Relaxed structures: amorphous Ge29Sb11Se60

A learned potential made each cell by melting and quenching, and DFT then relaxed it at 0 K.

A cell of the glass, with its volume free (Ge28Sb10Se58), relaxed in r2SCAN+rVV10:
96
Lattice="14.1194 0 0 0 14.1194 0 0 0 14.1194" pbc="T T T"
Se 0.16 5.236 0.038
Ge 8.633 2.586 0.132
Se 2.531 1.586 0.335
Sb 13.434 11.856 0.351
Se 10.633 11.871 0.527
Se 1.866 8.718 0.722
Se 6.543 1.744 1.046
Se 8.34 8.787 1.109
Ge 3.056 13.254 1.146
Ge 0.549 1.077 1.536
Se 6.465 11.774 1.622
Se 10.163 3.535 1.676
Se 4.935 7.233 2.529
Ge 6.78 13.996 2.473
Se 13.785 2.966 2.666
Ge 2.782 8.16 2.835
Se 1.2 13.365 2.829
Sb 11.436 1.722 3.031
Sb 9.871 11.482 3.004
Se 11.838 6.479 3.077
Ge 11.302 8.92 3.089
Se 8.035 5.832 3.692
Se 8.802 13.894 3.692
Se 4.721 14.106 3.712
Sb 5.782 9.344 3.831
Se 3.308 10.299 3.761
Se 1.644 6.473 4.02
Se 13.707 9.534 3.999
Se 4.601 4.094 4.208
Se 11.797 12.72 4.429
Ge 1.239 2.386 4.892
Ge 5.054 1.916 5.041
Ge 13.587 7.06 5.018
Se 9.751 8.713 4.959
Se 10.811 3.204 5.095
Ge 6.799 4.443 5.057
Ge 10.155 6.206 5.069
Se 7.374 2.138 5.5
Ge 13.074 11.113 5.643
Se 6.669 11.781 5.993
Se 13.72 0.923 6.079
Se 5.448 8.141 6.127
Se 0.373 4.387 6.183
Se 1.034 12.124 6.292
Ge 12.682 2.94 6.598
Sb 9.301 11.259 6.601
Se 3.586 1.608 6.874
Se 6.853 5.278 7.337
Ge 6.322 9.927 7.435
Sb 2.802 9.375 7.519
Se 11.951 10.162 7.553
Sb 4.304 13.301 7.696
Ge 8.961 3.832 7.811
Se 2.751 6.807 7.959
Ge 4.729 4.29 8.315
Se 9.769 13.311 8.278
Se 8.423 9.554 8.402
Se 9.849 6.065 8.594
Ge 0.917 12.238 8.703
Se 12.036 2.83 8.904
Se 13.353 6.673 8.99
Se 4.712 10.265 9.125
Ge 11.453 11.977 9.142
Se 6.268 14.047 9.184
Se 1.097 10.022 9.45
Ge 5.822 2.269 9.565
Ge 11.692 5.078 9.631
Se 2.531 13.722 9.556
Se 13.249 13.351 9.791
Ge 1.43 6.33 9.878
Se 8.196 2.75 10.019
Se 5.443 5.633 10.408
Se 1.883 4.09 10.547
Ge 7.981 5.068 11.033
Se 10.705 10.685 10.984
Se 2.049 7.815 11.626
Se 8.54 7.93 11.699
Se 4.751 2.109 11.781
Ge 3.953 4.34 11.766
Se 11.311 4.791 11.969
Sb 13.016 10.177 12.054
Se 7.872 11.848 12.194
Ge 13.189 6.468 12.317
Ge 1.246 0.408 12.434
Se 9.662 1.123 12.71
Ge 7.56 9.548 13.127
Se 5.181 9.623 13.1
Se 1.793 12.213 13.186
Sb 5.482 12.174 13.341
Se 7.587 4.616 13.549
Ge 1.985 6.605 13.71
Sb 9.669 6.918 13.835
Se 12.099 8.366 13.754
Se 13.106 0.349 13.933
Se 4.008 5.344 13.934
Ge 8.772 13.442 14.105

A cell of the glass, with its volume free (Ge29Sb12Se60), relaxed in r2SCAN+rVV10:
101
Lattice="14.3516 0 0 0 14.3516 0 0 0 14.3516" pbc="T T T"
Se 11.478 5.935 0.038
Se 13.208 8.623 0.078
Ge 10.529 0.714 0.204
Ge 14.35 10.658 0.447
Ge 13.662 2.791 0.731
Ge 2.32 4.843 0.807
Ge 2.841 8.465 0.838
Se 4.514 13.822 0.823
Se 8.166 1.273 1.022
Se 5.252 8.374 1.047
Se 0.556 0.771 1.12
Se 11.501 2.527 1.632
Ge 5.942 5.945 1.692
Se 10.706 12.942 1.712
Se 0.162 4.7 1.867
Sb 4.612 1.806 2.078
Se 7.489 11.937 2.138
Se 3.758 5.165 2.703
Se 1.586 8.317 2.779
Se 14.132 11.172 2.825
Ge 5.442 12.826 2.849
Ge 2.002 1.467 2.975
Ge 12.745 8.878 2.994
Ge 8.578 14.054 3.044
Se 10.36 9.592 3.117
Sb 12.688 13.383 3.3
Sb 5.905 9.284 3.564
Se 4.122 11.118 3.792
Se 8.821 3.304 3.938
Se 5.81 0.405 4.138
Se 1.911 13.727 4.168
Se 12.049 5.666 4.269
Ge 2.523 6.708 4.439
Sb 1.227 3.443 4.625
Ge 10.69 3.99 5.243
Se 4.547 7.878 5.209
Ge 10.259 10.407 5.287
Se 13.816 8.757 5.387
Se 11.934 12.147 5.595
Se 11.788 1.92 5.683
Se 5.874 4.61 5.787
Se 8.294 11.503 5.962
Ge 9.622 13.669 5.997
Se 3.161 2.552 6.149
Ge 7.856 3.378 6.138
Ge 12.164 7.266 6.073
Ge 2.432 0.347 6.283
Ge 13.892 2.769 6.729
Se 10.242 8.493 6.749
Se 0.165 0.324 7.229
Se 9.54 4.768 7.187
Se 7.752 1.351 7.284
Se 4.312 13.643 7.294
Se 1.323 11.372 7.378
Se 12.902 6.043 7.944
Se 7.081 7.399 7.938
Ge 5.636 5.543 7.96
Se 3.402 6.347 8.243
Sb 0.764 8.947 8.188
Se 5.049 10.056 8.207
Ge 10.205 1.908 8.286
Ge 3.387 11.776 8.399
Se 10.681 13.643 8.43
Se 7.065 12.649 9.19
Se 13.005 9.875 9.29
Ge 4.006 8.338 9.465
Ge 0.327 1.159 9.561
Se 12.76 2.553 9.614
Se 6.119 4.159 9.845
Sb 11.866 7.579 9.805
Se 2.432 2.088 9.961
Ge 8.984 13.748 10.105
Se 8.731 9.472 10.215
Sb 7.814 7.025 10.44
Se 2.068 9.039 10.536
Se 9.152 1.67 10.839
Se 3.336 12.447 10.763
Se 10.572 4.75 11.096
Ge 5.682 12.899 11.106
Se 0.143 13.799 11.098
Se 13.854 6.728 11.304
Se 5.357 7.716 11.411
Sb 4.302 5.234 11.506
Sb 11.59 1.152 11.718
Ge 2.413 0.383 11.788
Se 5.945 0.647 12.068
Se 9.808 12.652 12.063
Ge 8.379 10.696 12.227
Ge 12.54 5.151 12.421
Sb 11.723 9.972 12.71
Se 6.035 11.07 12.651
Se 14.056 3.322 12.786
Sb 9.51 4.474 13.511
Se 7.828 6.41 13.528
Se 13.093 12.107 13.463
Se 2.278 6.708 13.646
Sb 5.884 4.418 13.756
Se 3.207 3.01 13.995
Se 9.505 9.739 14.09
Se 2.298 10.547 14.143
Ge 6.968 13.679 14.071

A cell of the glass, with its volume free (Ge28Sb10Se58), relaxed in r2SCAN+rVV10:
96
Lattice="14.1777 0 0 0 14.1777 0 0 0 14.1777" pbc="T T T"
Se 0.205 0.942 0.046
Se 13.09 4.41 0.227
Se 13.983 10.747 0.284
Se 10.698 9.078 0.464
Ge 4.474 11.297 0.527
Se 4.87 6.781 0.623
Se 2.879 13.022 0.941
Se 7.747 1.567 1.108
Se 1.555 7.906 1.463
Sb 12.531 2.054 1.591
Se 8.256 6.282 1.626
Sb 6.143 3.477 1.664
Ge 12.123 10.547 1.694
Ge 6.164 14.041 1.928
Se 11.241 12.747 2.002
Ge 9.817 7.856 2.368
Ge 7.598 10.756 2.433
Sb 1.18 11.592 2.374
Se 5.226 10.149 2.466
Sb 3.186 6.175 2.56
Se 4.213 1.977 2.765
Se 11.626 6.404 2.76
Ge 13.522 13.709 2.765
Se 13.879 3.085 3.52
Se 7.781 12.828 3.558
Se 8.902 9.375 3.943
Se 12.832 10.08 3.895
Se 6.828 4.178 4.153
Ge 12.817 7.699 4.298
Se 10.248 1.211 4.414
Se 4.499 7.569 4.397
Ge 10.586 12.86 4.57
Se 0.719 6.816 4.713
Ge 4.872 3.052 4.765
Se 2.546 14.096 4.93
Se 13.157 13.495 5.176
Se 2.88 4.229 5.371
Sb 12.542 2.032 5.494
Se 10.445 4.21 5.536
Sb 3.91 11.875 5.753
Se 1.78 10.499 6.127
Ge 4.014 6.143 6.214
Se 11.453 7.859 6.229
Se 5.449 1.738 6.645
Ge 9.21 2.261 6.709
Ge 3.319 0.749 6.979
Ge 11.495 5.649 7.095
Ge 0.31 7.341 7.197
Se 5.752 9.704 7.193
Se 6.012 5.403 7.368
Se 7.658 13.341 7.41
Ge 7.839 7.39 7.556
Se 12.8 10.841 7.563
Ge 0.811 12.27 7.586
Se 13.627 4.988 7.729
Se 1.677 2.266 7.87
Se 9.484 10.147 7.915
Se 2.748 7.085 7.959
Ge 7.361 11.119 8.214
Se 3.842 12.956 8.194
Se 11.098 1.575 8.274
Se 9.838 6.019 8.784
Sb 10.75 12.3 8.795
Ge 4.857 6.157 9.526
Se 7.697 2.591 9.566
Sb 6.772 0.036 9.732
Ge 5.213 9.203 9.683
Ge 13.257 10.081 9.795
Se 7.228 7.6 9.927
Se 1.355 10.895 9.918
Ge 1.217 1.482 10.04
Se 12.986 7.822 10.184
Se 13.484 0.114 10.292
Ge 9.775 1.639 10.256
Se 4.388 3.795 10.335
Ge 10.394 8.034 10.381
Se 6.604 11.233 10.437
Se 9.038 13.63 10.993
Se 0.565 3.659 11.057
Se 11.732 11.369 11.1
Se 2.817 0.318 11.309
Ge 9.066 4.553 11.263
Se 2.272 6.957 11.713
Ge 2.79 4.633 11.768
Sb 0.829 12.793 11.79
Se 10.763 2.823 12
Se 10.409 6.426 12.506
Se 7.012 4.944 12.739
Se 3.576 10.019 12.884
Se 7.196 8.892 13.08
Ge 0.56 3.127 13.467
Ge 8.243 6.764 13.481
Ge 3.06 7.871 13.816
Se 6.275 12.547 13.754
Se 2.818 3.729 13.95
Sb 8.473 10.936 14.041

A cell of the glass, with its volume free (Ge30Sb12Se62), relaxed in r2SCAN+rVV10:
104
Lattice="14.4037 0 0 0 14.4037 0 0 0 14.4037" pbc="T T T"
Se 10.992 11.454 0.048
Sb 8.796 10.067 0.275
Se 9.986 4.695 0.596
Ge 11.373 6.629 0.67
Se 4.239 3.395 1.076
Se 13.688 6.165 1.111
Se 4.191 13.324 1.215
Se 2.678 6.989 1.384
Sb 5.046 5.83 1.518
Ge 6.543 14.133 1.707
Ge 1.982 1.094 1.993
Se 7.837 2.747 2.022
Se 12.381 2.692 2.029
Se 0.202 13.566 2.269
Ge 8.209 5.225 2.403
Se 10.631 7.904 2.563
Se 6.05 8.856 2.642
Se 9.948 14.055 2.599
Sb 1.028 9.834 2.854
Ge 13.022 4.854 2.962
Sb 8.198 10.201 3.223
Sb 5.943 1.84 3.616
Sb 14.318 1.839 3.701
Se 6.649 12.325 3.664
Se 13.093 10.316 3.99
Se 4.86 5.562 4.102
Ge 11.207 6.118 4.063
Ge 11.772 13.5 4.218
Ge 1.399 13.221 4.285
Se 2.867 0.638 4.37
Se 1.239 7.72 4.352
Se 2.622 11.226 4.372
Ge 8.576 13.572 4.413
Se 0.402 4.398 4.461
Se 9.421 4.732 4.573
Ge 5.724 7.687 4.7
Se 7.758 1.144 5.441
Ge 13.76 8.6 5.473
Se 10.099 12.197 5.626
Se 11.488 1.438 5.692
Se 12.122 6.975 6.096
Se 7.64 7.566 6.139
Se 4.265 8.845 6.209
Se 14.355 13.016 6.259
Ge 13.358 0.661 6.963
Ge 5.646 13.499 7.122
Se 0.879 2.013 7.162
Se 4.141 2.504 7.274
Se 2.44 5.749 7.428
Se 7.148 11.2 7.387
Sb 0.091 4.494 7.515
Ge 6.249 8.981 7.477
Se 7.77 3.87 7.629
Se 0.209 9.319 7.568
Sb 9.897 0.43 7.682
Se 10.658 9.564 7.809
Se 3.458 12.686 7.954
Sb 12.823 11.069 8.305
Ge 6.083 2.564 8.672
Ge 9.215 11.462 8.782
Ge 9.561 2.833 8.877
Ge 3.284 4.08 8.878
Se 12.181 14.389 8.923
Se 6.569 0.302 9.228
Se 11.601 4.004 9.197
Se 9.25 6.603 9.564
Se 5.548 8.193 9.6
Sb 3.296 0.043 9.776
Se 1.214 3.572 10.125
Se 14.116 6.978 10.168
Ge 10.911 8.591 10.176
Se 2.292 9.984 10.282
Se 0.857 13.636 10.256
Se 5.109 3.968 10.389
Ge 7.63 7.946 10.669
Ge 12.68 2.32 10.872
Se 8.832 10.032 10.959
Se 12.94 10.683 10.951
Se 8.587 2.75 11.078
Ge 0.279 9.055 11.156
Se 9.989 13.452 11.216
Se 4.579 12.781 11.616
Ge 10.486 1.371 11.814
Se 3.391 6.455 11.885
Sb 0.847 5.482 12.016
Sb 9.667 5.607 12.166
Ge 2.943 11.127 12.266
Ge 0.891 14.144 12.563
Se 12.585 4.037 12.722
Se 7.337 6.794 12.703
Se 2.578 1.407 12.904
Se 11.191 7.763 13.043
Se 6.349 1.093 13.121
Se 13.295 0.451 13.544
Se 0.499 8.583 13.482
Ge 9.621 13.17 13.53
Ge 4.362 14.364 13.54
Ge 2.816 7.918 13.611
Se 4.297 9.776 13.679
Se 1.296 12.069 13.674
Se 7.483 12.183 13.922
Se 9.964 1.047 14.151
Ge 6.448 3.302 14.288
Ge 14.017 2.787 14.35

A cell of the glass, with its volume free (Ge28Sb10Se58), relaxed in r2SCAN+rVV10:
96
Lattice="14.1284 0 0 0 14.1284 0 0 0 14.1284" pbc="T T T"
Ge 10.677 10.7 0.121
Ge 2.301 5.01 0.333
Se 8.332 3.524 0.597
Ge 11.652 0.124 0.664
Ge 8.892 7.398 0.657
Se 0.352 10.07 0.725
Ge 5.787 13.576 0.7
Se 5.128 10.945 0.886
Ge 10.674 3.575 0.954
Se 0.091 5.944 1.131
Ge 4.27 7.967 1.189
Se 10.27 9.124 1.782
Se 11.485 12.23 1.811
Se 2.358 2.585 1.871
Se 7.92 12.956 1.942
Se 11.06 5.66 2.052
Ge 4.892 2.803 2.211
Se 11.378 1.765 2.335
Se 4.035 5.778 2.421
Sb 3.307 11.319 2.72
Se 7.43 7.029 2.761
Se 2.539 8.822 2.82
Se 4.712 0.19 3.022
Ge 9.042 5.482 3.394
Ge 6.475 12.928 3.762
Se 8.597 3.254 3.998
Sb 2.075 5.531 4.297
Se 13.064 7.781 4.333
Se 1.078 0.426 4.468
Se 5.244 11.029 4.53
Se 12.631 3.921 4.571
Se 13.64 11.168 4.557
Sb 4.372 7.278 4.697
Se 3.45 3.487 5.216
Sb 8.833 10.747 5.456
Ge 12.095 6.022 5.583
Se 9.714 6.463 5.592
Se 8.078 13.346 5.606
Se 5.998 5.366 5.696
Ge 13.925 13.12 5.866
Ge 1.938 1.932 6.079
Se 11.882 0.222 6.261
Ge 12.403 2.535 6.504
Se 1.975 8.703 6.516
Sb 13.524 9.295 6.455
Sb 8.591 4.121 6.572
Se 10.798 11.09 7.134
Se 3.513 0.495 7.15
Ge 0.914 5.452 7.302
Se 7.411 9.936 7.471
Se 7.04 1.689 7.762
Se 0.381 2.823 7.752
Se 12.787 6.288 7.808
Ge 6.645 13.32 7.807
Se 10.699 3.207 7.961
Ge 5.576 5.594 8.029
Se 0.331 12.409 8.074
Sb 2.847 11.701 8.412
Ge 4.848 1.923 8.58
Se 4.883 7.805 8.659
Ge 2.517 8.024 8.743
Ge 9.151 10.842 8.846
Se 3.981 4.06 9.042
Se 7.723 5.572 8.954
Se 8.622 13.099 9.504
Se 1.46 6.148 9.639
Se 2.043 9.87 10.167
Se 11.969 1.118 10.254
Se 1.246 0.862 10.526
Se 5.818 11.043 10.475
Ge 2.984 13.384 10.516
Se 4.916 0.698 10.635
Se 9.933 9.589 10.673
Se 8.533 2.717 10.934
Sb 7.452 7.445 11.126
Se 13.203 11.674 11.139
Ge 7.205 12.729 11.634
Ge 13.507 13.978 11.601
Ge 10.536 1.961 11.923
Se 9.671 6.25 11.862
Se 13.127 8.132 12.146
Se 1.839 3.828 12.359
Se 6.097 5.524 12.38
Sb 4.2 10.278 12.383
Ge 8.207 4.49 12.527
Ge 8.793 10.821 12.53
Se 2.843 12.464 12.694
Se 11.835 3.634 13.027
Ge 12.838 10.31 13.108
Se 9.867 0.124 13.264
Se 2.772 7.428 13.272
Sb 2.812 1.771 13.523
Se 7.359 9.08 13.455
Se 13.835 0.401 13.874
Se 5.311 2.436 13.905
Ge 0.513 7.859 13.964

A cell of the glass, with its volume free (Ge30Sb12Se62), relaxed in r2SCAN+rVV10:
104
Lattice="14.5317 0 0 0 14.5317 0 0 0 14.5317" pbc="T T T"
Sb 0.883 4.8 0.035
Se 5.464 8.428 0.314
Se 9.311 8.826 0.342
Sb 6.983 11.791 0.543
Se 12.701 7.537 0.699
Ge 10.356 13.685 0.713
Se 4.529 12.586 0.954
Ge 8.604 3.254 1.084
Se 1.836 2.734 1.208
Se 1.877 8.677 1.219
Se 6.92 5.002 1.365
Sb 7.983 14.196 1.817
Se 12.389 3.757 1.856
Se 11.994 12.405 1.85
Ge 1.329 6.506 2.076
Ge 12.323 6.026 2.445
Ge 9.138 8.221 2.665
Ge 2.968 3.592 3.13
Se 3.375 5.904 3.166
Se 8.761 2.626 3.432
Se 10.119 6.206 3.43
Se 4.97 2.345 3.453
Ge 6.775 3.916 3.466
Se 6.938 8.497 3.53
Sb 7.269 11.121 3.46
Se 2.352 14.172 3.501
Se 10.085 10.168 3.686
Se 14.179 6.579 3.83
Se 4.412 11.087 3.792
Se 13.317 0.709 4.6
Se 13.649 11.31 4.608
Se 1.369 3.313 4.881
Ge 1.12 0.983 5.042
Ge 3.778 13.082 5.055
Se 10.258 13.346 5.093
Se 1.643 8.849 5.204
Se 6.844 5.502 5.267
Ge 12.612 13.169 5.645
Ge 3.589 9.963 5.8
Sb 9.235 9.031 6.012
Se 5.522 14.34 6.01
Sb 11.916 4.281 6.066
Se 5.138 8.417 6.72
Se 7.522 10.854 6.691
Se 8.507 2.2 6.831
Sb 0.147 10.369 6.8
Se 4.598 3.263 7.032
Ge 8.221 4.538 6.986
Se 2.858 11.942 6.952
Ge 9.459 12.174 7.047
Sb 11.039 1.775 7.235
Se 1.687 0.418 7.271
Se 2.481 5.859 7.33
Se 10.221 5.752 7.425
Ge 4.009 1.072 7.476
Se 13.63 7.93 7.52
Se 10.935 10.336 7.541
Se 13.849 4.087 7.79
Se 13.17 13.34 7.913
Ge 1.159 7.341 8.582
Se 9.152 13.709 8.772
Ge 4.506 9.12 8.909
Ge 3.759 4.635 9.023
Se 6.944 4.912 8.966
Se 2.177 9.425 9.269
Se 5.505 11.163 9.364
Se 4.668 0.108 9.564
Ge 11.297 12.689 9.649
Sb 12.868 5.583 9.707
Ge 7.141 2.438 9.866
Ge 11.225 2.316 9.952
Sb 7.629 7.427 10.146
Se 0.895 14.263 10.314
Se 5.051 7.464 10.515
Se 2.082 3.037 10.583
Se 0.6 6.389 10.699
Se 13.804 10.902 10.804
Se 11.84 0.217 10.991
Ge 3.984 1.763 11.158
Se 9.283 2.951 11.264
Se 12.865 3.495 11.302
Se 5.761 3.129 11.817
Se 7.94 9.791 11.807
Ge 5.545 10.715 11.76
Se 11.483 8.238 11.902
Ge 0.641 12.552 11.856
Ge 0.622 1.488 11.99
Se 6.19 13.148 12.111
Ge 9.611 0.523 12.331
Se 2.698 11.434 12.34
Se 7.883 6.163 12.403
Sb 13.59 9.363 12.878
Se 3.179 0.822 13.242
Se 10.321 12.297 13.248
Ge 4.118 13.172 13.222
Sb 3.168 8.041 13.539
Ge 7.384 8.221 13.506
Se 3.231 5.476 13.628
Ge 10.818 6.812 13.826
Se 14.231 13.303 13.885
Ge 12.513 11.641 14.126
Se 11.278 1.193 14.189
Ge 10.826 3.72 14.411
Se 7.402 1.379 14.515
